Relaxed crystal structures

TiRh3Ga2 (P-3m1), relaxed in r2SCAN:
{"group": "P-3m1", "cell": {"a": 4.276, "c": 5.258}, "sites": [["Ti", "1a", 0, 0, 0], ["Rh", "1b", 0, 0, 0.5], ["Rh", "2d", "1/3", "2/3", 0.1739], ["Ga", "2d", "1/3", "2/3", 0.6756]]}

TiRh2Ga2 (P-3m1), relaxed in r2SCAN:
{"group": "P-3m1", "cell": {"a": 4.225, "c": 5.132}, "sites": [["Ti", "1a", 0, 0, 0], ["Rh", "2d", "1/3", "2/3", 0.1596], ["Ga", "2d", "1/3", "2/3", 0.6447]]}

TiRh3Ga2 (P4/nmm), relaxed in r2SCAN-L:
{"group": "P4/nmm", "origin": 2, "cell": {"a": 4.128, "c": 9.953}, "sites": [["Ti", "2c", 0.25, 0.25, 0.3301], ["Ga", "2c", 0.25, 0.25, -0.0004], ["Ga", "2c", 0.25, 0.25, 0.6679], ["Rh", "2b", 0.75, 0.25, 0.5], ["Rh", "4f", 0.75, 0.25, 0.1621]]}

TiRh3Zn2 (P4/nmm), relaxed in r2SCAN:
{"group": "P4/nmm", "origin": 2, "cell": {"a": 4.26, "c": 9.015}, "sites": [["Ti", "2c", 0.25, 0.25, 0.33], ["Zn", "2c", 0.25, 0.25, -0.0023], ["Zn", "2c", 0.25, 0.25, 0.67], ["Rh", "2b", 0.75, 0.25, 0.5], ["Rh", "4f", 0.75, 0.25, 0.165]]}

TiRh3Al2 (P4/nmm), relaxed in r2SCAN-L:
{"group": "P4/nmm", "origin": 2, "cell": {"a": 4.156, "c": 9.673}, "sites": [["Ti", "2c", 0.25, 0.25, 0.3295], ["Al", "2c", 0.25, 0.25, -0.0015], ["Al", "2c", 0.25, 0.25, 0.6695], ["Rh", "2b", 0.75, 0.25, 0.5], ["Rh", "4f", 0.75, 0.25, 0.1614]]}

TiRh3Ga2 (Cmme), relaxed in r2SCAN:
{"group": "Cmme", "cell": {"a": 5.835, "b": 6.53, "c": 8.746}, "sites": [["Ti", "4g", 0, 0.25, 0.3314], ["Ga", "4g", 0, 0.25, -0.0012], ["Ga", "4g", 0, 0.25, 0.6673], ["Rh", "4b", 0.25, 0, 0.5], ["Rh", "8l", 0.25, 0, 0.1641]]}

TiRh3Al2 (Cmme), relaxed in r2SCAN-L:
{"group": "Cmme", "cell": {"a": 5.909, "b": 6.388, "c": 8.857}, "sites": [["Ti", "4g", 0, 0.25, 0.3312], ["Al", "4g", 0, 0.25, -0.0029], ["Al", "4g", 0, 0.25, 0.6693], ["Rh", "4b", 0.25, 0, 0.5], ["Rh", "8l", 0.25, 0, 0.1642]]}

TiRh3Al2 (Cmmm), relaxed in r2SCAN-L:
{"group": "Cmmm", "cell": {"a": 5.925, "b": 6.282, "c": 8.978}, "sites": [["Al", "2a", 0, 0, 0], ["Al", "2b", 0.5, 0, 0], ["Ti", "4k", 0, 0, 0.3276], ["Al", "4l", 0, 0.5, 0.3323], ["Rh", "4f", 0.25, 0.25, 0.5], ["Rh", "8m", 0.25, 0.25, 0.1639]]}

TiRh3Al2 (Cmme), relaxed in r2SCAN:
{"group": "Cmme", "cell": {"a": 5.894, "b": 6.347, "c": 8.835}, "sites": [["Ti", "4g", 0, 0.25, 0.3311], ["Al", "4g", 0, 0.25, -0.003], ["Al", "4g", 0, 0.25, 0.6695], ["Rh", "4b", 0.25, 0, 0.5], ["Rh", "8l", 0.25, 0, 0.1644]]}

TiRh3Al2 (P4/nmm), relaxed in r2SCAN:
{"group": "P4/nmm", "origin": 2, "cell": {"a": 4.161, "c": 19.069}, "sites": [["Ti", "2c", 0.25, 0.25, 0.2434], ["Ti", "2c", 0.25, 0.25, 0.5858], ["Al", "2c", 0.25, 0.25, 0.079], ["Al", "2c", 0.25, 0.25, 0.4133], ["Al", "2c", 0.25, 0.25, 0.7573], ["Al", "2c", 0.25, 0.25, 0.92], ["Rh", "2a", 0.75, 0.25, 0], ["Rh", "2b", 0.75, 0.25, 0.5], ["Rh", "4f", 0.75, 0.25, 0.1591], ["Rh", "4f", 0.75, 0.25, 0.3261]]}

TiRh3Al2 (Immm), relaxed in r2SCAN:
{"group": "Immm", "cell": {"a": 4.282, "b": 12.835, "c": 6.003}, "sites": [["Al", "2a", 0, 0, 0], ["Ti", "4g", 0, 0.3348, 0], ["Al", "2c", 0.5, 0.5, 0], ["Al", "4h", 0, 0.3319, 0.5], ["Rh", "4j", 0.5, 0, 0.2468], ["Rh", "8l", 0, 0.1655, 0.2483]]}

TiRh3Al2 (C2/m), relaxed in r2SCAN:
{"group": "C2/m", "cell": {"a": 13.384, "b": 5.897, "c": 4.328, "beta": 104.76}, "sites": [["Al", "2a", 0, 0, 0], ["Al", "2b", 0, 0.5, 0], ["Ti", "4i", 0.3347, 0, 0.3374], ["Al", "4i", 0.8318, 0, 0.3306], ["Rh", "4h", 0, 0.247, 0.5], ["Rh", "8j", 0.1651, 0.2486, 0.1639]]}
